Relaxed crystal structures

Cu2WO4 (I41/a), relaxed in r2SCAN:
{"group": "I4_1/a", "origin": 1, "cell": {"a": 10.919, "c": 4.948}, "sites": [["W", "4a", 0, 0, 0], ["Cu", "8d", 0, 0.25, 0.625], ["O", "16f", 0.0622, 0.1184, 0.7929]]}

Cu2WO4 (P4/nbm), relaxed in r2SCAN:
{"group": "P4/nbm", "origin": 2, "cell": {"a": 5.698, "c": 5.703}, "sites": [["Cu", "4e", 0, 0, 0], ["W", "2d", 0.75, 0.25, 0.5], ["O", "8m", 0.0774, 0.9226, 0.3011]]}

CuPaO3 (C2/m), relaxed in r2SCAN:
{"group": "C2/m", "cell": {"a": 10.515, "b": 9.545, "c": 6.898, "beta": 89.66}, "sites": [["Pa", "4g", 0, 0.2005, 0], ["Pa", "4i", 0.2534, 0, 0.2504], ["Cu", "4h", 0, 0.1448, 0.5], ["Cu", "4i", 0.2133, 0, 0.726], ["O", "4i", 0.1287, 0, 0.9569], ["O", "4i", 0.3171, 0, 0.5215], ["O", "8j", 0.0935, 0.1595, 0.2769], ["O", "8j", 0.3679, 0.1605, 0.1153]]}

Cu2Si4O9 (C2), relaxed in r2SCAN:
{"group": "C2", "cell": {"a": 8.673, "b": 5.03, "c": 10.646, "beta": 91.41}, "sites": [["Cu", "4c", 0.2467, 0.34, 0.4952], ["Si", "4c", 0.0077, 0.038, 0.1473], ["Si", "4c", 0.3415, 0.034, 0.2473], ["O", "2a", 0, 0.1091, 0], ["O", "4c", 0.1775, 0.9345, 0.1887], ["O", "4c", 0.968, 0.3034, 0.2255], ["O", "4c", 0.8865, 0.8048, 0.1759], ["O", "4c", 0.3335, 0.0859, 0.3971]]}

CuV2O6 (Cmmm), relaxed in r2SCAN:
{"group": "Cmmm", "cell": {"a": 13.24, "b": 5.765, "c": 5.339}, "sites": [["Cu", "2a", 0, 0, 0], ["V", "4h", 0.1728, 0, 0.5], ["O", "8o", 0.1017, 0, 0.2461], ["O", "4f", 0.25, 0.25, 0.5]]}

YCuO2 (R-3m), relaxed in PBEsol:
{"group": "R-3m", "cell": {"a": 3.515, "c": 16.886}, "sites": [["Cu", "3a", 0, 0, 0], ["Y", "3b", 0, 0, 0.5], ["O", "6c", 0, 0, 0.1066]]}
